Relaxed surfaces of CdNH3O5 (Pbca)

Miller indices refer to the conventional cell with roughly a = 7.1 Å, b = 13.7 Å, c = 9.0 Å. A slab's termination, or an adsorbate's site, needn't be the most stable one. Unless it was free, the lattice is the bulk crystal's, which may come from another functional.

A (010) slab (8 Cd, 24 H, 8 N and 40 O atoms), relaxed in r2SCAN+rVV10:
80
Lattice="6.9634 0 0 0 8.7706 0 0 0 27.0889" pbc="T T F"
O 4.21 1.157 7.272
O 0.728 3.228 7.272
O 0.786 1.091 7.661
O 4.268 3.295 7.661
N 4.476 2.112 7.992
N 0.994 2.274 7.992
H 2.876 5.151 8.014
H 6.358 8.004 8.014
H 6.828 4.71 8.246
H 3.347 8.445 8.246
O 2.961 5.466 8.923
H 3.021 6.493 8.915
H 6.503 6.663 8.915
O 6.443 7.69 8.923
O 6.603 5.156 9.078
O 3.122 7.999 9.078
O 4.998 1.923 9.162
O 1.517 2.463 9.162
Cd 1.309 0.149 9.923
Cd 4.791 4.236 9.923
Cd 1.279 4.507 10.432
Cd 4.761 8.649 10.432
O 6.603 0.785 11.198
O 3.122 3.6 11.198
O 5.01 6.359 11.173
O 1.528 6.797 11.173
H 3.029 2.089 11.322
H 6.511 2.297 11.322
O 2.973 1.067 11.431
O 6.454 3.318 11.431
H 6.772 0.517 12.111
H 3.291 3.869 12.111
H 2.854 0.921 12.389
H 6.336 3.465 12.389
N 4.584 6.465 12.378
N 1.102 6.691 12.378
O 0.867 5.532 12.796
O 4.348 7.624 12.796
O 4.425 5.462 13.068
O 0.944 7.694 13.068
O 6.02 1.077 14.021
O 2.538 3.308 14.021
O 2.615 1.147 14.293
O 6.097 3.238 14.293
N 5.861 2.08 14.711
N 2.379 2.306 14.711
H 0.628 5.306 14.7
H 4.11 7.85 14.7
H 3.673 4.902 14.978
H 0.191 8.254 14.978
O 0.509 5.453 15.657
O 3.991 7.703 15.657
H 0.452 6.474 15.767
H 3.934 6.682 15.767
O 5.435 1.974 15.916
O 1.953 2.412 15.916
O 3.842 5.17 15.891
O 0.36 7.986 15.891
Cd 2.203 0.121 16.657
Cd 5.685 4.264 16.657
Cd 2.173 4.535 17.166
Cd 5.654 8.621 17.166
O 5.447 6.308 17.927
O 1.965 6.848 17.927
O 3.842 0.771 18.011
O 0.36 3.614 18.011
O 0.52 1.08 18.166
H 0.461 2.107 18.174
H 3.942 2.278 18.174
O 4.002 3.305 18.166
H 3.617 0.325 18.843
H 0.135 4.06 18.843
H 0.606 0.766 19.075
H 4.088 3.619 19.075
N 5.969 6.497 19.097
N 2.488 6.659 19.097
O 2.696 5.476 19.428
O 6.177 7.68 19.428
O 6.235 5.542 19.817
O 2.753 7.614 19.817

A (110) slab (16 Cd, 48 H, 16 N and 80 O atoms), relaxed in r2SCAN+rVV10:
160
Lattice="8.7706 0 0 0 15.4137 0 0 0 27.8876" pbc="T T F"
O 0.985 14.545 7.12
O 1.323 10.633 7.343
H 0.511 15.36 7.314
H 2.334 14.839 7.357
O 3.364 15.068 7.561
O 3.427 10.244 7.707
N 2.447 11 7.703
H 3.371 0.548 7.944
O 2.575 12.22 8.095
Cd 0.23 12.972 8.236
H 8.183 10.521 8.55
H 4.745 10.914 8.602
O 6.701 14.043 8.626
O 1.118 1.894 8.814
Cd 4.362 13.625 8.8
O 3.273 2.105 9.064
O 3.31 5.447 9.127
O 7.877 11.284 9.057
H 6.253 11.371 9.088
H 3.726 6.311 9.205
O 5.259 11.504 9.205
H 1.98 5.684 9.298
N 2.088 2.325 9.413
O 0.914 5.852 9.454
N 6.783 14.945 9.531
O 7.888 0.002 9.819
H 0.828 6.761 9.779
O 5.727 15.305 10.095
O 0.928 8.807 10.313
O 1.929 3.051 10.473
Cd 4.173 4.115 10.473
O 3.052 8.381 10.496
N 2.115 9.171 10.489
O 0.906 13.172 10.48
O 6.495 4.953 10.647
H 1.939 13.196 10.592
O 2.31 10.43 10.68
O 3.402 13.253 10.744
H 7.935 1.572 10.805
Cd 0.007 4.412 10.765
H 0.567 13.941 10.963
Cd 8.761 11.089 11.096
N 6.448 6.122 11.196
H 4.932 1.697 11.291
O 5.366 6.686 11.309
H 3.527 14.038 11.305
H 6.758 2.446 11.443
O 7.781 2.359 11.367
Cd 4.399 11.489 11.493
O 5.245 2.571 11.566
O 7.529 6.601 11.597
H 4.724 8.864 11.65
O 6.667 12.34 11.629
O 3.488 0.276 11.98
H 7.818 8.492 11.962
O 1.309 0.288 12.108
O 7.617 9.409 12.223
H 6.592 9.462 12.227
O 5.078 9.56 12.223
N 2.43 0.707 12.449
N 6.642 13.277 12.51
H 2.269 4.389 12.705
O 3.282 4.553 12.65
O 7.669 13.915 12.75
O 0.775 4.193 12.801
H 3.404 5.452 13.012
O 1.066 7.008 13.09
O 5.558 13.501 13.085
O 0.724 11.548 13.156
O 2.476 1.634 13.33
H 0.495 4.895 13.402
N 2.026 7.686 13.434
H 2.248 11.55 13.399
H 0.468 12.44 13.429
Cd 0.159 2.234 13.484
O 1.923 8.957 13.534
O 3.256 11.561 13.57
Cd 4.564 2.832 13.651
O 3.148 7.184 13.706
H 5.345 15.294 13.828
H 3.425 12.387 14.059
O 5.623 5.084 14.182
Cd 4.206 9.436 14.236
O 5.515 0.707 14.317
O 6.848 3.311 14.354
Cd 8.612 10.034 14.403
H 6.523 0.718 14.489
N 6.745 4.582 14.453
H 8.276 7.373 14.485
H 8.302 15.242 14.458
O 6.294 10.634 14.557
O 8.047 0.72 14.731
O 7.704 5.26 14.797
O 3.213 14.181 14.803
H 5.366 6.816 14.876
O 7.995 8.074 15.087
O 1.101 13.766 15.138
O 5.489 7.714 15.238
H 6.501 7.878 15.183
N 6.34 11.56 15.438
N 2.128 14.404 15.378
O 3.693 2.707 15.665
H 2.179 2.806 15.66
O 1.153 2.859 15.665
O 7.461 11.979 15.779
H 0.952 3.776 15.926
O 5.282 11.992 15.908
H 4.047 3.404 16.238
O 1.242 5.667 16.291
O 3.526 9.697 16.322
O 2.104 15.341 16.258
Cd 4.371 0.779 16.394
H 2.013 9.822 16.445
O 0.99 9.909 16.52
O 3.404 5.582 16.579
H 3.838 10.571 16.597
H 5.243 13.644 16.583
N 2.323 6.146 16.692
Cd 0.009 1.179 16.792
H 8.204 13.741 16.925
Cd 8.764 7.856 17.123
H 0.835 10.696 17.083
O 5.369 14.428 17.144
O 6.461 1.838 17.208
O 2.276 7.315 17.241
H 6.831 14.485 17.296
N 6.656 3.097 17.399
O 5.719 3.887 17.392
Cd 4.597 8.152 17.414
O 6.842 9.217 17.415
O 7.864 14.509 17.408
O 7.843 3.461 17.575
O 3.044 12.377 17.793
H 7.942 5.507 18.109
O 0.883 12.265 18.069
O 7.857 6.416 18.434
N 1.987 12.736 18.356
N 6.682 9.943 18.474
H 6.791 6.583 18.59
O 3.512 0.764 18.683
H 5.044 5.957 18.683
H 2.518 0.897 18.8
O 0.893 0.984 18.831
O 5.461 6.821 18.76
O 5.497 10.163 18.823
O 7.653 10.373 19.073
Cd 4.409 14.056 19.088
H 4.026 1.354 19.286
H 0.587 1.747 19.338
O 2.07 13.638 19.261
Cd 8.541 14.71 19.651
O 6.196 0.047 19.793
H 5.4 11.72 19.944
N 6.324 1.267 20.185
O 5.344 2.024 20.18
O 5.406 12.614 20.327
O 7.448 1.635 20.545
H 6.436 12.842 20.531
H 8.26 12.321 20.573
O 7.785 13.136 20.767

A (101) slab (16 Cd, 48 H, 16 N and 80 O atoms), relaxed in r2SCAN+rVV10 with the first 62 atoms held:
160
Lattice="11.1988 0 0 0 13.7511 0 0 0 26.4671" pbc="T T F"
H 0.156 9.169 11.096
N 11.043 5.732 11.229
N 5.48 1.143 11.258
O 10.837 4.489 11.412
O 5.349 2.386 11.5
O 0.934 9.048 11.738
O 6.369 0.521 11.813
H 8.539 1.47 11.787
O 0.797 6.245 11.82
H 1.018 8.082 11.844
O 8.768 2.401 11.89
H 3.312 5.669 11.896
O 3.532 7.506 11.92
O 6.761 11.35 11.851
O 9.16 13.23 11.927
O 3.396 4.704 12.002
H 6.99 12.281 11.953
O 10.18 11.365 12.24
O 4.691 9.262 12.328
N 4.485 8.019 12.511
N 10.049 12.608 12.482
H 4.174 4.582 12.645
H 2.259 12.281 12.644
Cd 1.447 3.531 12.706
H 9.989 2.294 12.816
Cd 7.113 3.531 12.759
O 2.412 11.35 12.843
H 8.05 8.082 12.981
O 8.172 9.048 13.039
O 2.537 0.521 13.216
O 8.123 6.245 13.191
O 5.227 7.397 13.251
O 10.84 13.12 13.276
O 10.791 2.172 13.428
H 10.914 1.207 13.486
O 5.353 4.475 13.624
H 8.974 9.169 13.651
Cd 0.651 10.407 13.709
H 5.505 5.406 13.824
Cd 6.317 10.407 13.761
H 3.591 11.457 13.822
N 3.279 1.143 13.956
N 8.915 5.732 13.985
O 3.073 2.386 14.139
O 8.783 4.489 14.227
O 4.232 0.631 14.547
H 0.775 5.406 14.514
O 9.803 6.354 14.54
O 4.369 11.579 14.465
H 6.746 1.207 14.623
O 1.004 4.475 14.617
O 10.195 9.276 14.577
H 4.453 12.544 14.571
O 6.967 13.12 14.647
O 6.83 2.172 14.729
O 1.395 7.397 14.654
H 10.424 8.346 14.68
O 2.415 9.262 14.967
O 8.126 11.365 15.055
N 2.284 8.019 15.209
N 7.92 12.608 15.238
H 7.608 2.294 15.371
O 1.113 9.35 7.609
O 6.691 11.534 7.63
H 6.621 12.515 7.744
H 1.027 8.385 7.783
O 6.694 0.425 8.138
H 1.982 9.536 8.069
H 7.584 11.355 8.105
O 1.16 6.721 8.436
N 7.663 1.056 8.604
Cd 5.195 10.369 8.618
Cd 10.767 10.552 8.607
O 7.539 2.302 8.772
N 2.146 6.073 8.826
O 8.737 0.49 8.909
O 3.287 6.593 8.892
H 4.956 5.371 9.039
H 3.451 8.429 8.967
O 3.365 9.406 9.007
O 8.865 11.408 8.958
H 8.93 12.381 9.026
H 10.639 1.578 9.101
O 5.844 7.436 9.144
O 10.87 2.518 9.172
O 5.262 4.455 9.154
O 1.987 4.868 9.171
O 0.2 13.185 9.266
O 6.902 9.278 9.588
H 0.481 2.563 9.749
H 6.106 4.495 9.738
O 1.38 11.422 9.703
N 6.711 8.001 9.799
N 1.16 12.696 9.871
Cd 9.089 3.522 10.028
Cd 3.648 3.397 10.097
H 10.104 8.186 10.096
O 10.192 9.148 10.188
H 4.587 12.614 10.411
O 4.662 0.63 10.461
O 10.269 6.347 10.491
O 4.7 11.635 10.46
O 7.424 7.465 10.646
O 1.913 13.323 10.609
O 7.327 4.595 10.681
O 1.856 2.467 10.803
H 7.463 5.549 10.788
H 1.948 1.51 10.924
Cd 8.486 10.263 11.004
Cd 2.882 10.145 11.071
H 5.543 11.504 11.065
Cd 4.882 3.269 15.396
H 2.222 4.628 15.402
Cd 10.477 3.388 15.463
H 5.816 8.385 15.543
O 5.908 9.343 15.664
H 0.302 12.424 15.68
O 0.34 0.59 15.821
O 0.437 11.47 15.786
O 5.852 6.448 15.858
O 3.064 4.76 16.007
O 3.102 7.506 16.006
O 8.694 13.223 15.976
H 3.177 5.738 16.056
O 8.771 2.272 16.279
H 8.859 1.31 16.371
Cd 4.116 10.273 16.37
Cd 9.874 10.397 16.439
N 6.604 5.821 16.596
N 1.053 1.125 16.668
H 7.283 9.438 16.718
H 1.658 11.371 16.729
O 6.384 4.547 16.764
O 0.863 2.403 16.879
O 7.564 6.31 17.201
O 1.921 0.56 17.323
O 8.093 9.393 17.295
O 2.502 11.331 17.313
O 5.777 11.743 17.296
H 10.033 5.505 17.442
H 8.324 8.454 17.366
H 2.808 12.246 17.428
H 4.313 1.553 17.5
O 4.4 2.531 17.46
O 10.099 4.532 17.509
O 10.226 7.365 17.558
N 5.618 12.948 17.641
O 4.478 13.469 17.575
O 0.226 9.177 17.695
Cd 2.569 3.493 17.849
Cd 8.197 3.676 17.86
N 0.102 7.932 17.864
O 6.605 13.596 18.031
O 1.07 7.301 18.329
H 5.783 2.661 18.398
H 0.18 4.48 18.362
H 6.738 1.509 18.685
H 1.143 5.639 18.723
O 1.073 4.658 18.837
O 6.651 2.474 18.858

A (101) slab (16 Cd, 48 H, 16 N and 80 O atoms), relaxed in r2SCAN+rVV10 with the first 72 atoms held:
160
Lattice="11.1988 0 0 0 13.7511 0 0 0 28.0995" pbc="T T F"
H 3.555 8.346 11.406
O 11.16 2.172 11.455
O 6.745 9.262 11.693
O 1.257 11.365 11.781
N 6.614 8.019 11.935
N 1.051 12.608 11.964
H 0.739 2.294 12.097
H 10.024 8.346 12.096
Cd 3.679 3.345 12.211
Cd 9.212 3.345 12.158
H 6.555 4.582 12.269
O 10.176 9.276 12.296
H 4.615 12.544 12.434
O 4.737 11.579 12.492
O 4.688 0.631 12.644
O 10.301 6.354 12.669
O 7.406 7.506 12.729
O 1.793 13.23 12.704
O 7.357 4.704 12.881
H 7.479 5.669 12.939
O 1.918 2.401 13.077
H 5.54 11.457 13.104
Cd 2.883 10.22 13.214
Cd 8.415 10.22 13.161
H 2.07 1.47 13.276
H 0.156 9.169 13.275
N 5.48 1.143 13.438
N 11.043 5.732 13.409
O 10.837 4.489 13.592
O 5.349 2.386 13.68
O 0.934 9.048 13.918
O 6.369 0.521 13.993
H 8.539 1.47 13.966
O 0.797 6.245 14
H 1.018 8.082 14.024
O 6.761 11.35 14.03
O 8.768 2.401 14.069
H 3.312 5.669 14.076
O 3.532 7.506 14.099
H 6.99 12.281 14.133
O 9.16 13.23 14.107
O 3.396 4.704 14.182
O 10.18 11.365 14.42
O 4.691 9.262 14.508
N 4.485 8.019 14.691
N 10.049 12.608 14.662
H 4.174 4.582 14.824
H 2.259 12.281 14.823
Cd 1.447 3.531 14.885
Cd 7.113 3.531 14.938
H 9.989 2.294 14.996
O 2.412 11.35 15.023
H 8.05 8.082 15.161
O 8.172 9.048 15.218
O 2.537 0.521 15.396
O 8.123 6.245 15.37
O 5.227 7.397 15.431
O 10.84 13.12 15.456
O 10.791 2.172 15.608
H 10.914 1.207 15.666
O 5.353 4.475 15.803
H 8.974 9.169 15.831
Cd 0.651 10.407 15.888
Cd 6.317 10.407 15.941
H 5.505 5.406 16.003
H 3.591 11.457 16.002
N 3.279 1.143 16.136
N 8.915 5.732 16.165
O 3.073 2.386 16.318
O 8.783 4.489 16.406
O 4.369 11.579 16.645
H 0.775 5.406 16.693
H 1.655 1.251 8.581
O 1.938 2.203 8.568
O 7.512 4.562 8.783
O 0.971 13.465 8.783
O 10.382 0.962 8.88
H 7.494 5.535 8.897
N 10.925 13.575 8.869
O 10.204 12.553 8.954
H 2.771 2.265 9.115
O 1.379 5.392 9.197
H 8.373 4.33 9.282
H 6.366 12.163 9.341
O 9.098 9.073 9.363
Cd 0.279 3.263 9.483
O 7.971 7.235 9.468
N 9.067 7.828 9.538
O 6.552 11.258 9.608
Cd 5.886 3.466 9.681
H 0.522 8.366 9.662
O 0.958 9.238 9.688
O 10.125 7.194 9.789
O 6.77 0.551 9.991
O 4.109 2.362 10.09
H 4.388 1.449 10.237
O 9.67 4.264 10.151
H 9.854 5.224 10.184
H 1.766 9.162 10.242
N 2.006 5.417 10.285
Cd 10.534 10.623 10.426
Cd 5.024 10.249 10.525
H 7.711 11.341 10.457
O 2.752 6.334 10.597
N 7.562 1.088 10.76
O 7.451 2.373 10.955
O 1.83 4.414 11.079
O 8.531 11.482 11.124
H 8.598 12.454 11.209
O 3.304 9.269 11.258
O 8.456 0.508 11.378
H 11.035 1.2 11.405
O 5.292 4.611 11.443
H 5.136 5.565 11.387
O 5.681 7.41 11.398
O 0.022 13.104 11.459
O 4.308 0.647 16.641
O 9.848 6.341 16.702
H 10.393 8.186 16.712
O 10.237 9.141 16.656
H 4.494 12.551 16.695
O 7.072 13.243 16.722
O 1.026 4.482 16.842
H 6.931 1.297 16.891
O 6.997 2.269 16.975
O 2.5 9.337 17.021
O 8.078 11.378 17.145
N 7.967 12.664 17.339
O 1.578 7.417 17.502
H 7.818 2.41 17.643
Cd 10.505 3.502 17.574
Cd 4.994 3.128 17.674
N 2.324 8.334 17.815
H 2.564 4.589 17.858
H 5.675 8.527 17.915
O 5.859 9.487 17.948
H 11.141 12.302 17.863
O 0.22 11.389 18.009
O 8.759 13.2 18.108
O 5.403 6.557 18.311
O 3.372 4.513 18.411
H 3.807 5.385 18.437
Cd 9.643 10.285 18.418
O 8.977 2.494 18.492
N 6.462 5.924 18.562
O 7.558 6.516 18.632
Cd 4.051 10.488 18.617
O 6.431 4.678 18.736
H 9.162 1.588 18.759
H 7.155 9.421 18.818
O 2.951 8.359 18.903
H 1.558 11.486 18.984
O 5.324 1.198 19.145
N 4.604 0.176 19.23
H 8.034 8.216 19.202
O 5.147 12.789 19.22
O 3.359 0.286 19.316
O 8.017 9.189 19.316
O 2.391 11.548 19.531
H 2.675 12.5 19.519

A (010) slab (16 Cd, 48 H, 16 N and 80 O atoms), relaxed in r2SCAN+rVV10 with the first 88 atoms held:
160
Lattice="6.9634 0 0 0 8.7706 0 0 0 40.84" pbc="T T F"
O 0.811 5.487 12.914
O 4.293 7.669 12.914
O 4.305 5.514 13.023
O 0.823 7.642 13.023
O 6.141 1.128 14.066
O 2.659 3.257 14.066
O 2.67 1.102 14.175
O 6.152 3.283 14.175
N 2.541 2.216 14.687
N 6.022 2.17 14.687
H 0.693 5.3 14.751
H 4.174 7.856 14.751
H 4.029 4.94 15.014
H 0.547 8.216 15.014
O 0.662 5.431 15.716
O 4.144 7.725 15.716
H 0.643 6.44 15.838
H 4.124 6.716 15.838
O 5.751 2.122 15.931
O 2.27 2.263 15.931
O 4.09 5.184 15.945
O 0.609 7.972 15.945
Cd 2.381 0.043 16.889
Cd 5.863 4.343 16.889
Cd 2.381 4.428 17.075
Cd 5.863 8.728 17.075
O 4.09 0.798 18.019
O 0.609 3.587 18.019
O 5.751 6.507 18.034
O 2.27 6.649 18.034
H 0.643 2.055 18.126
H 4.124 2.33 18.126
O 0.662 1.046 18.248
O 4.144 3.34 18.248
H 4.029 0.555 18.95
H 0.547 3.83 18.95
H 0.693 0.914 19.213
H 4.174 3.471 19.213
N 2.541 6.601 19.277
N 6.022 6.555 19.277
O 2.67 5.487 19.789
O 6.152 7.669 19.789
O 6.141 5.514 19.899
O 2.659 7.642 19.899
O 4.305 1.128 20.941
O 0.823 3.257 20.941
O 0.811 1.102 21.051
O 4.293 3.283 21.051
N 0.941 2.216 21.563
N 4.423 2.17 21.563
H 2.789 5.3 21.627
H 6.271 7.856 21.627
H 6.416 4.94 21.89
H 2.935 8.216 21.89
O 2.82 5.431 22.592
O 6.301 7.725 22.592
H 2.839 6.44 22.714
H 6.321 6.716 22.714
O 4.694 2.122 22.806
O 1.212 2.263 22.806
O 6.355 5.184 22.821
O 2.873 7.972 22.821
Cd 1.101 0.043 23.765
Cd 4.582 4.343 23.765
Cd 1.101 4.428 23.951
Cd 4.582 8.728 23.951
O 6.355 0.798 24.895
O 2.873 3.587 24.895
O 4.694 6.507 24.909
O 1.212 6.649 24.909
H 2.839 2.055 25.002
H 6.321 2.33 25.002
O 2.82 1.046 25.124
O 6.301 3.34 25.124
H 6.416 0.555 25.826
H 2.935 3.83 25.826
H 2.789 0.914 26.089
H 6.271 3.471 26.089
N 0.941 6.601 26.152
N 4.423 6.555 26.152
O 0.811 5.487 26.665
O 4.293 7.669 26.665
O 4.305 5.514 26.774
O 0.823 7.642 26.774
O 6.141 1.128 27.817
O 2.659 3.257 27.817
O 2.67 1.102 27.926
O 6.152 3.283 27.926
O 4.029 1.216 7.27
O 0.547 3.169 7.27
O 0.648 1.03 7.637
O 4.13 3.356 7.637
N 0.843 2.211 7.972
N 4.325 2.174 7.972
H 2.805 5.145 7.99
H 6.287 8.011 7.99
H 6.615 4.706 8.204
H 3.133 8.45 8.204
O 2.828 5.469 8.898
H 2.877 6.499 8.888
H 6.359 6.657 8.888
O 6.31 7.687 8.898
O 6.445 5.162 9.042
O 2.963 7.994 9.042
O 4.87 1.986 9.135
O 1.388 2.4 9.135
Cd 1.17 0.092 9.963
Cd 4.652 4.293 9.963
Cd 1.151 4.45 10.337
Cd 4.633 8.705 10.337
O 6.462 0.802 11.18
O 2.981 3.584 11.18
O 4.826 6.496 11.164
O 1.344 6.66 11.164
H 2.904 2.069 11.274
H 6.386 2.316 11.274
O 2.857 1.048 11.391
O 6.339 3.338 11.391
H 6.587 0.548 12.106
H 3.105 3.837 12.106
H 2.796 0.917 12.359
H 6.278 3.468 12.359
N 0.985 6.606 12.398
N 4.466 6.55 12.398
N 2.497 2.221 28.442
N 5.979 2.165 28.442
H 0.685 5.302 28.481
H 4.167 7.854 28.481
H 3.858 4.933 28.734
H 0.376 8.222 28.734
O 0.624 5.433 29.449
O 4.106 7.723 29.449
H 0.578 6.455 29.566
H 4.06 6.701 29.566
O 5.62 2.111 29.676
O 2.138 2.275 29.676
O 3.983 5.187 29.66
O 0.501 7.969 29.66
Cd 2.331 0.065 30.503
Cd 5.813 4.32 30.503
Cd 2.312 4.477 30.877
Cd 5.793 8.679 30.877
O 5.575 6.371 31.705
O 2.094 6.785 31.705
O 4.001 0.777 31.798
O 0.519 3.609 31.798
O 0.654 1.083 31.942
O 4.135 3.302 31.942
H 0.604 2.113 31.952
H 4.086 2.272 31.952
H 3.83 0.32 32.636
H 0.348 4.065 32.636
H 0.676 0.76 32.85
H 4.158 3.625 32.85
N 2.639 6.597 32.868
N 6.121 6.559 32.868
O 2.834 5.415 33.203
O 6.315 7.741 33.203
O 6.416 5.602 33.57
O 2.935 7.554 33.57

A (010) slab (8 Cd, 24 H, 8 N and 40 O atoms), relaxed in RPBE with the first 58 atoms held:
80
Lattice="6.9634 0 0 0 8.7706 0 0 0 27.2494" pbc="T T F"
O 6.15 0.966 5.505
O 2.668 3.42 5.505
O 2.674 1.221 5.611
O 6.156 3.164 5.611
N 6.046 2.038 6.13
N 2.565 2.348 6.13
H 0.888 5.12 6.28
H 4.37 8.036 6.28
H 3.855 4.699 6.621
H 0.374 8.457 6.621
O 0.723 5.42 7.191
H 0.674 6.446 7.199
H 4.156 6.71 7.199
O 4.205 7.736 7.191
O 5.801 1.987 7.44
O 2.32 2.398 7.44
O 4.086 5.158 7.453
O 0.604 7.997 7.453
Cd 2.407 0.177 8.322
Cd 5.888 4.208 8.322
Cd 2.427 4.516 8.856
Cd 5.909 8.64 8.856
O 4.061 0.772 9.692
O 0.579 3.613 9.692
O 5.846 6.433 9.752
O 2.364 6.723 9.752
H 0.649 2.075 9.923
H 4.131 2.31 9.923
O 0.709 1.051 9.999
O 4.191 3.334 9.999
H 3.862 0.378 10.563
H 0.381 4.007 10.563
H 0.806 0.858 10.953
H 4.288 3.528 10.953
N 6.022 6.489 11.057
N 2.541 6.667 11.057
O 2.599 5.529 11.587
O 6.081 7.627 11.587
O 6.121 5.43 11.698
O 2.639 7.726 11.698
O 4.324 1.045 13.051
O 0.843 3.341 13.051
O 0.882 1.144 13.162
O 4.364 3.241 13.162
N 4.423 2.104 13.692
N 0.941 2.281 13.692
H 2.675 5.243 13.797
H 6.157 7.913 13.797
H 6.583 4.763 14.187
H 3.101 8.393 14.187
O 2.772 5.437 14.751
H 2.832 6.46 14.826
H 6.314 6.695 14.826
O 6.254 7.719 14.751
O 4.599 2.047 14.997
O 1.117 2.338 14.997
O 6.384 5.157 15.057
O 2.902 7.999 15.057
Cd 1.056 0.128 15.895
Cd 4.537 4.257 15.895
Cd 1.076 4.555 16.427
Cd 4.559 8.601 16.427
O 6.365 0.774 17.298
O 2.883 3.613 17.298
O 4.64 6.38 17.312
O 1.158 6.776 17.312
O 2.766 1.038 17.558
H 2.818 2.064 17.551
H 6.298 2.323 17.551
O 6.245 3.349 17.558
H 6.593 0.313 18.13
H 3.111 4.076 18.129
H 2.623 0.736 18.472
H 6.106 3.651 18.473
N 4.375 6.445 18.616
N 0.893 6.714 18.616
O 0.783 5.581 19.124
O 4.271 7.579 19.123
O 4.246 5.383 19.252
O 0.773 7.778 19.25
